Relaxed structures from a DFT study of the etch step *ZrF5 + *O + HF(g) + HF(g) → *ZrF5-F + *O-H + HF(g) (HF splitting its H-F bond over ZrF5 and O, with a second HF as the proton's relay) on fluorinated monoclinic ZrO2(-111), with 18.0 F per nm²

They can include metastable forms, forms that only their symmetry keeps from distorting, and reference structures, such as a clean host or a free molecule. Many lattices were held, and may come from another functional. Learned potentials proposed many of the starting structures, and made any amorphous part.

A slab (50 F, 2 H, 48 O and 36 Zr atoms), relaxed in r2SCAN+rVV10 with the first 48 atoms held:
136
Lattice="11.9703 0 0 -4.9808 11.1149 0 0 0 27.5" pbc="T T F"
F 9.416 1.998 6.005
F 3.769 5.708 6.004
F -1.879 9.416 6
F 6.556 1.361 6.582
F 0.907 5.067 6.582
F 7.224 8.771 6.582
F 2.499 2.951 6.812
F 8.819 6.657 6.812
F 3.168 10.36 6.813
F -0.054 2.424 6.918
F 6.268 6.127 6.92
F 0.618 9.832 6.919
F 1.662 0.015 7.116
F 7.983 3.722 7.116
F 2.332 7.427 7.116
F 10.669 0.321 7.457
F 5.018 4.027 7.456
F -0.633 7.733 7.457
Zr 9.733 2.516 7.792
Zr 4.082 6.221 7.793
Zr -1.568 9.925 7.79
O 4.276 0.652 7.855
O -1.375 4.358 7.854
O 4.945 8.062 7.856
Zr 6.382 0.217 8.083
Zr 0.73 3.923 8.081
Zr 7.05 7.628 8.082
Zr 3.832 2.529 8.253
Zr -1.818 6.235 8.253
Zr 4.502 9.94 8.254
F 8.421 0.907 8.529
F 2.77 4.612 8.528
F -2.88 8.319 8.529
Zr 0.496 0.382 8.725
Zr 6.815 4.087 8.724
Zr 1.165 7.793 8.724
F 1.828 2.098 8.913
F 8.149 5.802 8.914
F 2.499 9.507 8.915
O 5.924 2.207 8.965
O 0.273 5.912 8.964
O 6.593 9.617 8.966
O -0.662 2.122 9.224
O 5.658 5.827 9.225
O 0.008 9.533 9.225
O 8.57 3.279 9.473
O 2.92 6.984 9.473
O -2.73 10.69 9.473
O 3.835 2.972 10.211
O -1.808 6.628 10.2
O 4.522 10.384 10.193
O 6.628 0.276 10.505
O 1.006 3.915 10.536
O 7.342 7.625 10.514
O 0.218 0.273 10.84
O 6.548 4.002 10.843
O 0.901 7.706 10.83
Zr 5.521 2.043 11.15
Zr -0.057 5.724 11.122
Zr 6.21 9.418 11.131
O 4.93 7.862 11.248
O 4.227 0.467 11.32
Zr -0.283 2.348 11.347
Zr 0.366 9.784 11.315
O -1.37 4.163 11.389
Zr 6.05 6.056 11.352
O 9.719 1.738 11.549
Zr 8.615 3.54 11.547
O 4.096 5.446 11.543
Zr 2.968 7.254 11.55
O -1.615 9.143 11.516
Zr -2.708 10.934 11.529
Zr 8.413 0.191 11.724
Zr -2.882 7.551 11.744
Zr 2.772 3.888 11.798
O 2.405 9.384 11.985
O 1.729 1.865 12.097
O 8.152 5.555 12.11
O 1.719 5.676 12.325
O 7.298 1.989 12.368
O -3.998 9.314 12.396
O -1.092 6.776 12.615
O 4.386 2.907 12.73
O 5.134 10.345 12.671
O 6.201 6.462 13.394
O 0.369 9.995 13.398
O -0.341 2.461 13.492
O 3.485 7.799 13.577
O -2.343 11.073 13.647
O 9.02 3.64 13.719
O 8.082 0.095 13.894
F 6.396 3.874 13.889
O -3.164 7.331 13.939
O 2.233 3.587 13.955
F -0.138 5.049 14.042
F 0.995 7.461 14.037
F -4.838 11.082 14.047
Zr 2.18 9.295 14.101
Zr 1.48 1.655 14.217
Zr 7.846 5.457 14.248
F 5.541 1.272 14.33
O 3.958 5.359 14.411
F 6.173 8.805 14.465
Zr -1.064 7.096 14.555
Zr 7.49 2.105 14.741
Zr 4.366 3.455 14.701
Zr -3.635 9.321 14.682
Zr 5.094 10.767 14.656
Zr 1.864 5.395 15.03
Zr 4.87 7.11 14.98
Zr -1.234 3.437 15.102
O -1.57 8.936 15.077
Zr -0.728 10.795 15.114
O 9.59 1.608 15.388
F 3.302 1.75 15.365
F -2.182 5.518 15.399
F 3.836 9.377 15.508
F 6.511 5.826 15.73
F 0.207 1.885 15.8
F 8.027 3.792 15.843
F 1.029 9.636 15.755
F 2.793 6.942 15.946
F -3.042 10.882 15.91
F 5.739 2.968 16.05
F 0.615 4.173 16.058
F 0.208 6.556 16.061
F 7.986 8.295 16.246
F 7.312 0.952 16.252
F 3.051 4.186 16.293
F 6.105 10.557 16.282
H 9.539 1.46 16.403
F 5.146 7.582 16.796
F 4.472 0.111 16.937
F 10.391 3.501 17.035
F 9.548 1.415 17.909
H 9.921 2.292 17.94

A slab (50 F, 2 H, 48 O and 36 Zr atoms), relaxed in r2SCAN+rVV10 with the first 48 atoms held:
136
Lattice="11.9703 0 0 -4.9808 11.1149 0 0 0 27.5" pbc="T T F"
F 9.416 1.998 6.005
F 3.769 5.708 6.004
F -1.879 9.416 6
F 6.556 1.361 6.582
F 0.907 5.067 6.582
F 7.224 8.771 6.582
F 2.499 2.951 6.812
F 8.819 6.657 6.812
F 3.168 10.36 6.813
F -0.054 2.424 6.918
F 6.268 6.127 6.92
F 0.618 9.832 6.919
F 1.662 0.015 7.116
F 7.983 3.722 7.116
F 2.332 7.427 7.116
F 10.669 0.321 7.457
F 5.018 4.027 7.456
F -0.633 7.733 7.457
Zr 9.733 2.516 7.792
Zr 4.082 6.221 7.793
Zr -1.568 9.925 7.79
O 4.276 0.652 7.855
O -1.375 4.358 7.854
O 4.945 8.062 7.856
Zr 6.382 0.217 8.083
Zr 0.73 3.923 8.081
Zr 7.05 7.628 8.082
Zr 3.832 2.529 8.253
Zr -1.818 6.235 8.253
Zr 4.502 9.94 8.254
F 8.421 0.907 8.529
F 2.77 4.612 8.528
F -2.88 8.319 8.529
Zr 0.496 0.382 8.725
Zr 6.815 4.087 8.724
Zr 1.165 7.793 8.724
F 1.828 2.098 8.913
F 8.149 5.802 8.914
F 2.499 9.507 8.915
O 5.924 2.207 8.965
O 0.273 5.912 8.964
O 6.593 9.617 8.966
O -0.662 2.122 9.224
O 5.658 5.827 9.225
O 0.008 9.533 9.225
O 8.57 3.279 9.473
O 2.92 6.984 9.473
O -2.73 10.69 9.473
O 3.857 2.966 10.212
O -1.792 6.672 10.193
O 4.523 10.386 10.21
O 6.665 0.258 10.545
O 1.018 3.95 10.529
O 7.32 7.656 10.512
O 0.223 0.294 10.845
O 6.545 3.99 10.844
O 0.9 7.697 10.842
Zr -0.091 5.724 11.125
Zr 5.545 2.027 11.157
Zr 6.215 9.442 11.156
O 4.248 0.462 11.308
Zr -0.276 2.37 11.337
O -1.404 4.171 11.294
Zr 6.045 6.073 11.328
O 4.914 7.873 11.302
Zr 0.394 9.783 11.334
Zr 8.612 3.545 11.531
Zr 2.963 7.243 11.528
Zr -2.696 10.941 11.542
O 9.731 1.744 11.571
O 4.079 5.439 11.564
O -1.568 9.145 11.559
Zr -2.871 7.594 11.737
Zr 8.451 0.174 11.788
Zr 2.797 3.871 11.784
O 1.797 1.901 12.031
O 8.111 5.614 12.015
O 2.464 9.318 12.028
O 7.342 1.966 12.401
O 1.678 5.654 12.386
O -3.979 9.367 12.355
O 4.457 2.907 12.739
O -1.169 6.621 12.675
O 5.125 10.318 12.739
O -0.216 2.693 13.386
O 6.099 6.399 13.38
O 0.435 10.069 13.391
O 3.274 7.43 13.644
O 2.621 0.014 13.658
O 8.944 3.783 13.671
F 0.159 0.143 13.932
F 6.482 3.868 13.891
O -3.223 7.413 13.877
F 0.837 7.54 13.932
O 8.05 -0.001 13.966
O 2.395 3.701 13.962
Zr 1.525 1.817 14.113
Zr 7.84 5.566 14.118
Zr 2.192 9.244 14.114
F 5.626 1.296 14.386
F -0.061 5.021 14.381
F 6.284 8.697 14.378
Zr -1.145 7.071 14.632
Zr 7.668 2.058 14.681
Zr 4.548 3.372 14.739
Zr 2.004 5.75 14.66
Zr 5.221 10.779 14.746
O 9.755 1.577 14.844
Zr -3.641 9.407 14.784
O 4.078 5.282 14.86
O -1.529 8.956 14.977
Zr -1.369 3.415 15.105
Zr 4.938 7.112 15.081
Zr -0.704 10.808 15.105
F 3.345 1.759 15.294
F 4.016 9.158 15.297
F -2.347 5.567 15.411
F 0.367 2.171 15.745
F 6.654 5.852 15.733
F 1.072 9.623 15.753
F 6.09 2.983 15.997
F 8.565 3.389 16.013
F 2.8 7.124 15.976
F 6.745 10.323 16.033
F -2.771 10.823 16.022
F 0.201 6.725 16.061
F 1.791 4.673 16.342
F 8.242 8.179 16.253
F 7.491 0.942 16.353
H 8.577 0.355 16.831
H 2.902 4.068 16.834
F 4.676 0.268 16.864
F 3.792 3.613 16.87
F -0.973 3.943 16.875
F 5.29 7.603 16.871
F 4.497 11.016 16.87

A slab (50 F, 2 H, 48 O and 36 Zr atoms), relaxed in r2SCAN+rVV10 with the first 48 atoms held:
136
Lattice="11.9703 0 0 -4.9808 11.1149 0 0 0 27.5" pbc="T T F"
F 9.416 1.998 6.005
F 3.769 5.708 6.004
F -1.879 9.416 6
F 6.556 1.361 6.582
F 0.907 5.067 6.582
F 7.224 8.771 6.582
F 2.499 2.951 6.812
F 8.819 6.657 6.812
F 3.168 10.36 6.813
F -0.054 2.424 6.918
F 6.268 6.127 6.92
F 0.618 9.832 6.919
F 1.662 0.015 7.116
F 7.983 3.722 7.116
F 2.332 7.427 7.116
F 10.669 0.321 7.457
F 5.018 4.027 7.456
F -0.633 7.733 7.457
Zr 9.733 2.516 7.792
Zr 4.082 6.221 7.793
Zr -1.568 9.925 7.79
O 4.276 0.652 7.855
O -1.375 4.358 7.854
O 4.945 8.062 7.856
Zr 6.382 0.217 8.083
Zr 0.73 3.923 8.081
Zr 7.05 7.628 8.082
Zr 3.832 2.529 8.253
Zr -1.818 6.235 8.253
Zr 4.502 9.94 8.254
F 8.421 0.907 8.529
F 2.77 4.612 8.528
F -2.88 8.319 8.529
Zr 0.496 0.382 8.725
Zr 6.815 4.087 8.724
Zr 1.165 7.793 8.724
F 1.828 2.098 8.913
F 8.149 5.802 8.914
F 2.499 9.507 8.915
O 5.924 2.207 8.965
O 0.273 5.912 8.964
O 6.593 9.617 8.966
O -0.662 2.122 9.224
O 5.658 5.827 9.225
O 0.008 9.533 9.225
O 8.57 3.279 9.473
O 2.92 6.984 9.473
O -2.73 10.69 9.473
O 3.858 2.964 10.208
O -1.791 6.678 10.192
O 4.52 10.385 10.211
O 6.665 0.252 10.547
O 1.01 3.944 10.518
O 7.319 7.654 10.506
O 0.221 0.293 10.842
O 6.548 3.991 10.841
O 0.899 7.705 10.841
Zr 5.548 2.025 11.148
Zr -0.086 5.726 11.125
Zr 6.213 9.437 11.151
O 4.248 0.463 11.319
Zr -0.281 2.369 11.328
O -1.409 4.175 11.296
Zr 6.043 6.076 11.326
O 4.912 7.87 11.292
Zr 0.395 9.782 11.337
Zr 8.613 3.548 11.53
Zr 2.956 7.24 11.545
Zr -2.699 10.935 11.538
O 9.729 1.744 11.571
O 4.083 5.439 11.571
O -1.566 9.147 11.558
Zr -2.871 7.597 11.732
Zr 8.453 0.165 11.793
Zr 2.787 3.887 11.772
O 1.799 1.896 12.02
O 8.11 5.623 12.017
O 2.454 9.315 12.053
O -3.979 9.364 12.343
O 7.346 1.961 12.395
O 1.67 5.661 12.361
O 4.463 2.914 12.725
O -1.168 6.634 12.674
O 5.126 10.307 12.739
O -0.212 2.713 13.372
O 6.089 6.415 13.386
O 0.428 10.07 13.407
O 8.927 3.782 13.686
O 3.308 7.442 13.652
O -2.361 11.102 13.671
F 6.469 3.905 13.817
F 0.168 0.146 13.904
O 2.415 3.713 13.923
O -3.217 7.428 13.883
F 0.848 7.536 13.967
O 3.068 11.106 13.967
Zr 1.512 1.837 14.085
Zr 7.835 5.579 14.113
Zr 2.192 9.231 14.139
F 5.635 1.306 14.377
F -0.087 5.022 14.358
F 6.302 8.708 14.406
Zr 7.698 2.059 14.65
Zr -1.144 7.067 14.629
Zr 4.56 3.378 14.7
Zr 5.24 10.773 14.742
O 9.777 1.569 14.788
Zr 1.973 5.697 14.786
Zr -3.618 9.417 14.793
O 4.093 5.253 15.004
O -1.495 8.957 14.99
Zr -1.36 3.413 15.118
Zr 4.931 7.108 15.084
Zr -0.697 10.822 15.092
F 3.332 1.764 15.202
F 4.016 9.174 15.316
F -2.357 5.568 15.412
F 0.351 2.142 15.727
F 6.681 5.876 15.739
F 1.053 9.702 15.786
F 6.196 3.035 15.913
F 8.643 3.332 16.041
F 2.771 7.163 15.989
F 6.797 10.363 16.025
F 0.2 6.683 16.073
F -2.691 10.807 16.063
F 7.518 0.951 16.346
F 1.783 4.565 16.291
F 8.284 8.204 16.274
H 8.603 0.39 16.807
F 4.696 0.558 16.829
F -0.929 3.966 16.871
F 5.298 7.633 16.864
F 4.534 11.055 16.857
F 4.051 3.072 17.067
H 4.305 2.162 17.23

A slab (50 F, 2 H, 48 O and 36 Zr atoms), relaxed in r2SCAN+rVV10 with the first 48 atoms held:
136
Lattice="11.9703 0 0 -4.9808 11.1149 0 0 0 27.5" pbc="T T F"
F 9.416 1.998 6.005
F 3.769 5.708 6.004
F -1.879 9.416 6
F 6.556 1.361 6.582
F 0.907 5.067 6.582
F 7.224 8.771 6.582
F 2.499 2.951 6.812
F 8.819 6.657 6.812
F 3.168 10.36 6.813
F -0.054 2.424 6.918
F 6.268 6.127 6.92
F 0.618 9.832 6.919
F 1.662 0.015 7.116
F 7.983 3.722 7.116
F 2.332 7.427 7.116
F 10.669 0.321 7.457
F 5.018 4.027 7.456
F -0.633 7.733 7.457
Zr 9.733 2.516 7.792
Zr 4.082 6.221 7.793
Zr -1.568 9.925 7.79
O 4.276 0.652 7.855
O -1.375 4.358 7.854
O 4.945 8.062 7.856
Zr 6.382 0.217 8.083
Zr 0.73 3.923 8.081
Zr 7.05 7.628 8.082
Zr 3.832 2.529 8.253
Zr -1.818 6.235 8.253
Zr 4.502 9.94 8.254
F 8.421 0.907 8.529
F 2.77 4.612 8.528
F -2.88 8.319 8.529
Zr 0.496 0.382 8.725
Zr 6.815 4.087 8.724
Zr 1.165 7.793 8.724
F 1.828 2.098 8.913
F 8.149 5.802 8.914
F 2.499 9.507 8.915
O 5.924 2.207 8.965
O 0.273 5.912 8.964
O 6.593 9.617 8.966
O -0.662 2.122 9.224
O 5.658 5.827 9.225
O 0.008 9.533 9.225
O 8.57 3.279 9.473
O 2.92 6.984 9.473
O -2.73 10.69 9.473
O 3.856 2.971 10.212
O -1.795 6.669 10.194
O 4.524 10.384 10.207
O 6.657 0.255 10.533
O 1.02 3.948 10.526
O 7.318 7.652 10.512
O 0.226 0.294 10.843
O 6.543 3.997 10.843
O 0.897 7.695 10.839
Zr -0.091 5.718 11.12
Zr 6.216 9.441 11.147
Zr 5.549 2.031 11.16
O 4.242 0.467 11.308
Zr -0.277 2.372 11.334
O -1.402 4.168 11.284
Zr 6.043 6.071 11.333
O 4.914 7.874 11.318
Zr 0.387 9.784 11.323
Zr 8.606 3.546 11.547
Zr 2.96 7.238 11.526
Zr -2.696 10.942 11.542
O 9.733 1.746 11.574
O 4.079 5.442 11.562
O -1.573 9.143 11.558
Zr -2.875 7.585 11.738
Zr 8.437 0.193 11.772
Zr 2.8 3.872 11.785
O 1.796 1.907 12.033
O 8.094 5.613 12.037
O 2.463 9.316 12.014
O 7.334 1.975 12.377
O 1.678 5.649 12.382
O -3.979 9.36 12.354
O 4.464 2.922 12.745
O -1.172 6.614 12.671
O 5.134 10.334 12.726
O -0.232 2.687 13.392
O 6.085 6.384 13.401
O 0.431 10.089 13.376
O 2.606 0.009 13.665
O 8.993 3.814 13.67
O 3.271 7.412 13.653
O 8.065 0.005 13.921
F 0.15 0.161 13.888
O -3.227 7.399 13.875
F 0.84 7.546 13.893
O 2.396 3.709 13.971
F 6.5 3.849 13.965
Zr 1.517 1.823 14.111
Zr 7.838 5.549 14.147
Zr 2.172 9.26 14.084
F 5.604 1.291 14.379
F -0.057 5.019 14.382
F 6.279 8.7 14.358
Zr -1.135 7.057 14.619
Zr 2.007 5.757 14.672
Zr -3.626 9.404 14.748
Zr 5.217 10.774 14.706
Zr 7.641 1.982 14.815
Zr 4.542 3.362 14.752
O 4.092 5.277 14.885
O -1.515 8.942 14.937
O 9.769 1.544 14.983
Zr -1.38 3.408 15.102
Zr 4.937 7.116 15.074
Zr -0.707 10.802 15.116
F 3.991 9.164 15.218
F 3.332 1.75 15.298
F -2.351 5.594 15.441
F 1.051 9.591 15.733
F 0.391 2.19 15.752
F 6.633 5.922 15.774
F 8.522 3.432 16.011
F 0.278 6.734 16.019
F 2.88 7.102 16.012
F 6.799 10.357 15.974
F -2.727 10.778 16.036
F 6.046 2.93 16.055
F 8.251 8.197 16.239
F 7.506 0.819 16.301
F 1.791 4.684 16.355
H 2.883 4.062 16.839
F 5.331 7.9 16.829
F 4.694 0.266 16.866
F 3.77 3.599 16.881
F -0.976 3.971 16.862
F 4.66 10.482 17.117
H 4.943 9.591 17.293

A slab (50 F, 2 H, 48 O and 36 Zr atoms), relaxed in r2SCAN+rVV10 with the first 48 atoms held:
136
Lattice="11.9703 0 0 -4.9808 11.1149 0 0 0 27.5" pbc="T T F"
F 9.416 1.998 6.005
F 3.769 5.708 6.004
F -1.879 9.416 6
F 6.556 1.361 6.582
F 0.907 5.067 6.582
F 7.224 8.771 6.582
F 2.499 2.951 6.812
F 8.819 6.657 6.812
F 3.168 10.36 6.813
F -0.054 2.424 6.918
F 6.268 6.127 6.92
F 0.618 9.832 6.919
F 1.662 0.015 7.116
F 7.983 3.722 7.116
F 2.332 7.427 7.116
F 10.669 0.321 7.457
F 5.018 4.027 7.456
F -0.633 7.733 7.457
Zr 9.733 2.516 7.792
Zr 4.082 6.221 7.793
Zr -1.568 9.925 7.79
O 4.276 0.652 7.855
O -1.375 4.358 7.854
O 4.945 8.062 7.856
Zr 6.382 0.217 8.083
Zr 0.73 3.923 8.081
Zr 7.05 7.628 8.082
Zr 3.832 2.529 8.253
Zr -1.818 6.235 8.253
Zr 4.502 9.94 8.254
F 8.421 0.907 8.529
F 2.77 4.612 8.528
F -2.88 8.319 8.529
Zr 0.496 0.382 8.725
Zr 6.815 4.087 8.724
Zr 1.165 7.793 8.724
F 1.828 2.098 8.913
F 8.149 5.802 8.914
F 2.499 9.507 8.915
O 5.924 2.207 8.965
O 0.273 5.912 8.964
O 6.593 9.617 8.966
O -0.662 2.122 9.224
O 5.658 5.827 9.225
O 0.008 9.533 9.225
O 8.57 3.279 9.473
O 2.92 6.984 9.473
O -2.73 10.69 9.473
O 3.841 2.977 10.221
O -1.807 6.651 10.191
O 4.522 10.388 10.198
O 6.634 0.279 10.523
O 1.009 3.893 10.519
O 7.344 7.644 10.508
O 0.226 0.278 10.844
O 6.545 3.996 10.845
O 0.889 7.713 10.824
Zr -0.052 5.716 11.104
Zr 6.204 9.423 11.137
Zr 5.528 2.046 11.161
O 4.933 7.861 11.246
O 4.23 0.47 11.321
Zr -0.283 2.353 11.334
O -1.376 4.161 11.329
Zr 0.375 9.779 11.321
Zr 6.052 6.064 11.353
Zr 8.617 3.553 11.538
Zr 2.963 7.247 11.549
O -1.61 9.14 11.538
Zr -2.698 10.933 11.526
O 9.723 1.744 11.564
O 4.115 5.437 11.597
Zr 8.415 0.184 11.741
Zr -2.88 7.546 11.736
Zr 2.772 3.891 11.808
O 2.412 9.356 11.985
O 1.75 1.868 12.107
O 8.12 5.588 12.073
O 1.717 5.668 12.226
O 7.32 1.991 12.391
O -4.006 9.317 12.409
O -1.115 6.708 12.621
O 5.136 10.35 12.692
O 4.4 2.903 12.76
O 6.191 6.469 13.416
O 0.377 10.004 13.397
O -0.273 2.577 13.465
O 3.501 7.756 13.586
O 9.065 3.787 13.654
O -2.353 11.061 13.652
O 8.028 0.02 13.891
F 6.434 3.862 13.933
O -3.149 7.326 13.948
O 2.25 3.615 14.027
F 0.971 7.461 13.999
F -0.037 5.068 14.132
Zr 2.172 9.235 14.11
F -4.869 11.108 14.137
Zr 1.496 1.67 14.203
Zr 7.859 5.482 14.238
F 5.583 1.267 14.398
O 3.98 5.326 14.622
Zr -1.04 7.063 14.556
F 6.186 8.856 14.575
Zr 7.576 2.066 14.741
Zr 4.409 3.421 14.729
Zr -3.606 9.327 14.655
Zr 5.028 10.801 14.67
O 9.641 1.633 14.978
Zr -1.297 3.378 15.043
Zr 4.88 7.111 15.007
O -1.545 8.919 15.062
Zr -0.712 10.778 15.112
Zr 1.848 5.302 15.297
F 3.317 1.73 15.36
F -2.136 5.5 15.453
F 3.82 9.353 15.523
F 0.22 1.903 15.784
F 8.16 3.744 15.831
F 6.597 5.87 15.764
F 1.038 9.634 15.764
F -3.036 10.872 15.921
F 2.744 6.978 15.979
F 5.771 2.991 16.101
F 0.239 6.606 16.11
F 0.428 4.185 16.247
F 7.475 0.961 16.293
F 8.012 8.362 16.263
F 2.958 4.077 16.457
F 5.942 10.69 16.476
F 5.121 7.562 16.838
F 4.481 0.099 16.939
F 10.295 3.116 17.153
H 10.954 0.443 17.525
H 10.584 2.246 17.663
F 10.903 1.16 18.225

A slab (49 F, 1 H, 48 O and 36 Zr atoms), relaxed in r2SCAN+rVV10 with the first 48 atoms held:
134
Lattice="11.9703 0 0 -4.9808 11.1149 0 0 0 27.5" pbc="T T F"
F 9.416 1.998 6.005
F 3.769 5.708 6.004
F -1.879 9.416 6
F 6.556 1.361 6.582
F 0.907 5.067 6.582
F 7.224 8.771 6.582
F 2.499 2.951 6.812
F 8.819 6.657 6.812
F 3.168 10.36 6.813
F -0.054 2.424 6.918
F 6.268 6.127 6.92
F 0.618 9.832 6.919
F 1.662 0.015 7.116
F 7.983 3.722 7.116
F 2.332 7.427 7.116
F 10.669 0.321 7.457
F 5.018 4.027 7.456
F -0.633 7.733 7.457
Zr 9.733 2.516 7.792
Zr 4.082 6.221 7.793
Zr -1.568 9.925 7.79
O 4.276 0.652 7.855
O -1.375 4.358 7.854
O 4.945 8.062 7.856
Zr 6.382 0.217 8.083
Zr 0.73 3.923 8.081
Zr 7.05 7.628 8.082
Zr 3.832 2.529 8.253
Zr -1.818 6.235 8.253
Zr 4.502 9.94 8.254
F 8.421 0.907 8.529
F 2.77 4.612 8.528
F -2.88 8.319 8.529
Zr 0.496 0.382 8.725
Zr 6.815 4.087 8.724
Zr 1.165 7.793 8.724
F 1.828 2.098 8.913
F 8.149 5.802 8.914
F 2.499 9.507 8.915
O 5.924 2.207 8.965
O 0.273 5.912 8.964
O 6.593 9.617 8.966
O -0.662 2.122 9.224
O 5.658 5.827 9.225
O 0.008 9.533 9.225
O 8.57 3.279 9.473
O 2.92 6.984 9.473
O -2.73 10.69 9.473
O 3.847 2.93 10.205
O -1.813 6.665 10.203
O 4.509 10.357 10.244
O 6.666 0.187 10.545
O 1.014 3.939 10.518
O 7.309 7.671 10.554
O 6.535 4.002 10.804
O 0.898 7.695 10.843
O 0.229 0.288 10.855
Zr 5.584 1.995 11.114
Zr -0.119 5.728 11.152
Zr 6.205 9.451 11.192
O -1.387 4.148 11.263
Zr 6.025 6.058 11.326
O 4.277 0.447 11.351
Zr -0.284 2.36 11.36
O 4.926 7.865 11.415
Zr 0.4 9.749 11.362
O 9.737 1.742 11.527
Zr 8.602 3.542 11.459
O 4.037 5.424 11.481
Zr 2.946 7.22 11.532
O -1.588 9.141 11.528
Zr -2.683 10.941 11.541
Zr 2.774 3.866 11.734
Zr 8.428 0.189 11.843
Zr -2.859 7.581 11.777
O 1.791 1.919 12.05
O 8.068 5.6 12.011
O 2.471 9.266 12.113
O 7.356 1.988 12.228
O 1.633 5.636 12.377
O -3.969 9.385 12.413
O 4.584 2.983 12.7
O -1.182 6.615 12.718
O 5.137 10.41 12.81
O 5.944 5.987 13.415
O 0.371 9.861 13.441
O -0.232 2.577 13.491
O 2.72 0.123 13.614
O 9.204 3.96 13.593
H 9.079 2.961 13.738
O 3.286 7.276 13.65
O 2.496 3.702 13.904
O 8.653 7.33 13.901
O 2.898 11.005 14.029
F 0.161 0.115 14.087
Zr 7.785 5.483 14.11
Zr 1.553 1.795 14.156
F 6.734 3.542 14.231
F 0.759 7.385 14.216
F 6.279 8.392 14.214
Zr 2.149 9.065 14.207
F 5.587 1.18 14.367
O 9.314 1.731 14.372
Zr 4.598 3.365 14.629
F -0.139 5.013 14.604
Zr 2.029 5.646 14.702
Zr -1.302 6.989 14.772
Zr -3.816 9.312 14.815
Zr 5.069 10.965 14.774
O -1.71 8.939 14.968
Zr 4.907 7.051 15.131
Zr -0.808 10.72 15.055
O 4.07 5.184 15.2
F 4.092 9.171 15.243
Zr 7.467 1.6 15.29
Zr -1.278 3.236 15.341
F 3.387 1.887 15.39
F 9.438 5.5 15.532
F 0.776 2.686 15.8
F 6.674 5.894 15.769
F 1.113 9.788 15.8
F 2.638 7.334 15.879
F -3.012 10.928 15.885
F 6.435 9.998 15.988
F 10.842 1.305 16.121
F 8.526 3.135 16.146
F 5.844 2.663 16.239
F 8.147 8.132 16.311
F 1.702 4.958 16.42
F -0.37 6.958 16.44
F 8.416 0.348 16.47
F 4.496 0.173 16.849
F 5.114 7.48 16.951
F -1.083 3.953 17.062

A slab (49 F, 1 H, 48 O and 36 Zr atoms), relaxed in r2SCAN+rVV10 with the first 48 atoms held:
134
Lattice="11.9703 0 0 -4.9808 11.1149 0 0 0 27.5" pbc="T T F"
F 9.416 1.998 6.005
F 3.769 5.708 6.004
F -1.879 9.416 6
F 6.556 1.361 6.582
F 0.907 5.067 6.582
F 7.224 8.771 6.582
F 2.499 2.951 6.812
F 8.819 6.657 6.812
F 3.168 10.36 6.813
F -0.054 2.424 6.918
F 6.268 6.127 6.92
F 0.618 9.832 6.919
F 1.662 0.015 7.116
F 7.983 3.722 7.116
F 2.332 7.427 7.116
F 10.669 0.321 7.457
F 5.018 4.027 7.456
F -0.633 7.733 7.457
Zr 9.733 2.516 7.792
Zr 4.082 6.221 7.793
Zr -1.568 9.925 7.79
O 4.276 0.652 7.855
O -1.375 4.358 7.854
O 4.945 8.062 7.856
Zr 6.382 0.217 8.083
Zr 0.73 3.923 8.081
Zr 7.05 7.628 8.082
Zr 3.832 2.529 8.253
Zr -1.818 6.235 8.253
Zr 4.502 9.94 8.254
F 8.421 0.907 8.529
F 2.77 4.612 8.528
F -2.88 8.319 8.529
Zr 0.496 0.382 8.725
Zr 6.815 4.087 8.724
Zr 1.165 7.793 8.724
F 1.828 2.098 8.913
F 8.149 5.802 8.914
F 2.499 9.507 8.915
O 5.924 2.207 8.965
O 0.273 5.912 8.964
O 6.593 9.617 8.966
O -0.662 2.122 9.224
O 5.658 5.827 9.225
O 0.008 9.533 9.225
O 8.57 3.279 9.473
O 2.92 6.984 9.473
O -2.73 10.69 9.473
O 3.839 2.982 10.212
O -1.811 6.633 10.198
O 4.522 10.383 10.195
O 6.633 0.279 10.511
O 0.998 3.902 10.518
O 7.349 7.627 10.517
O 0.224 0.273 10.843
O 6.549 4.001 10.846
O 0.897 7.717 10.825
Zr -0.054 5.72 11.106
Zr 6.214 9.417 11.131
Zr 5.522 2.045 11.152
O 4.935 7.86 11.244
O 4.228 0.468 11.313
Zr -0.285 2.349 11.346
Zr 0.372 9.783 11.315
O -1.372 4.161 11.393
Zr 6.054 6.057 11.359
O 9.716 1.738 11.548
Zr 2.969 7.255 11.549
O -1.61 9.137 11.525
Zr -2.702 10.929 11.525
Zr 8.615 3.541 11.552
O 4.11 5.444 11.579
Zr 8.418 0.189 11.73
Zr -2.877 7.544 11.747
Zr 2.766 3.896 11.791
O 2.413 9.38 11.987
O 1.743 1.876 12.087
O 8.148 5.558 12.114
O 1.716 5.678 12.245
O 7.297 1.99 12.376
O -3.996 9.311 12.404
O -1.09 6.74 12.621
O 4.375 2.902 12.74
O 5.15 10.345 12.674
O 6.2 6.472 13.406
O 0.376 10.001 13.395
O -0.331 2.464 13.481
O 3.498 7.793 13.583
O -2.34 11.069 13.641
O 9.012 3.643 13.727
O 8.09 0.092 13.905
F 6.383 3.887 13.889
O -3.147 7.327 13.949
O 2.228 3.62 13.993
F 1.007 7.462 14.029
F -0.05 5.061 14.11
Zr 2.182 9.285 14.099
F -4.83 11.08 14.11
Zr 1.493 1.666 14.184
F 5.566 1.267 14.349
Zr 7.848 5.463 14.258
O 3.957 5.362 14.516
F 6.187 8.825 14.514
Zr -1.037 7.089 14.554
Zr 7.501 2.129 14.739
Zr 4.366 3.45 14.702
Zr -3.602 9.318 14.674
Zr 5.087 10.75 14.664
Zr 4.878 7.123 15.004
Zr -1.197 3.457 15.124
O -1.54 8.929 15.064
Zr -0.721 10.798 15.119
Zr 1.877 5.368 15.207
O 9.621 1.618 15.336
F 3.309 1.744 15.352
F -2.149 5.508 15.406
F 3.831 9.361 15.513
F 6.534 5.872 15.747
F 0.28 1.938 15.791
F 7.99 3.83 15.834
F 1.049 9.662 15.756
F -2.988 10.853 15.923
F 2.791 6.979 15.997
F 5.732 2.964 16.054
F 0.229 6.61 16.095
F 0.561 4.224 16.221
F 7.401 1.017 16.294
H 9.63 1.579 16.317
F 8.002 8.323 16.254
F 3.035 4.131 16.377
F 6.013 10.65 16.35
F 5.144 7.603 16.821
F 4.499 0.131 16.936
F 10.306 3.304 16.978
